Relaxed surfaces of C3Zr6S6In2 (R-3)

Miller indices refer to the conventional cell with roughly a = 6.0 Å, c = 31.0 Å. A slab's termination, or an adsorbate's site, needn't be the most stable one. Unless it was free, the lattice is the bulk crystal's, which may come from another functional.

A (0001) slab (3 C, 2 In, 6 S and 6 Zr atoms), relaxed in r2SCAN:
17
Lattice="6.0242 0 0 -3.0121 5.2171 0 0 0 24.7399" pbc="T T F"
In 0 0 7.547
S 4.005 0 9.454
S 1.009 1.748 9.454
S -2.003 3.469 9.454
Zr 2.007 0 11.072
Zr -1.003 1.738 11.072
Zr 2.009 3.479 11.072
C 0 0 12.37
C 3.012 1.739 12.37
C 0 3.478 12.37
Zr 4.018 0 13.668
Zr 1.003 1.738 13.668
Zr -2.009 3.479 13.668
S 2.019 0 15.286
S -1.009 1.748 15.286
S 2.003 3.469 15.286
In 0 0 17.193
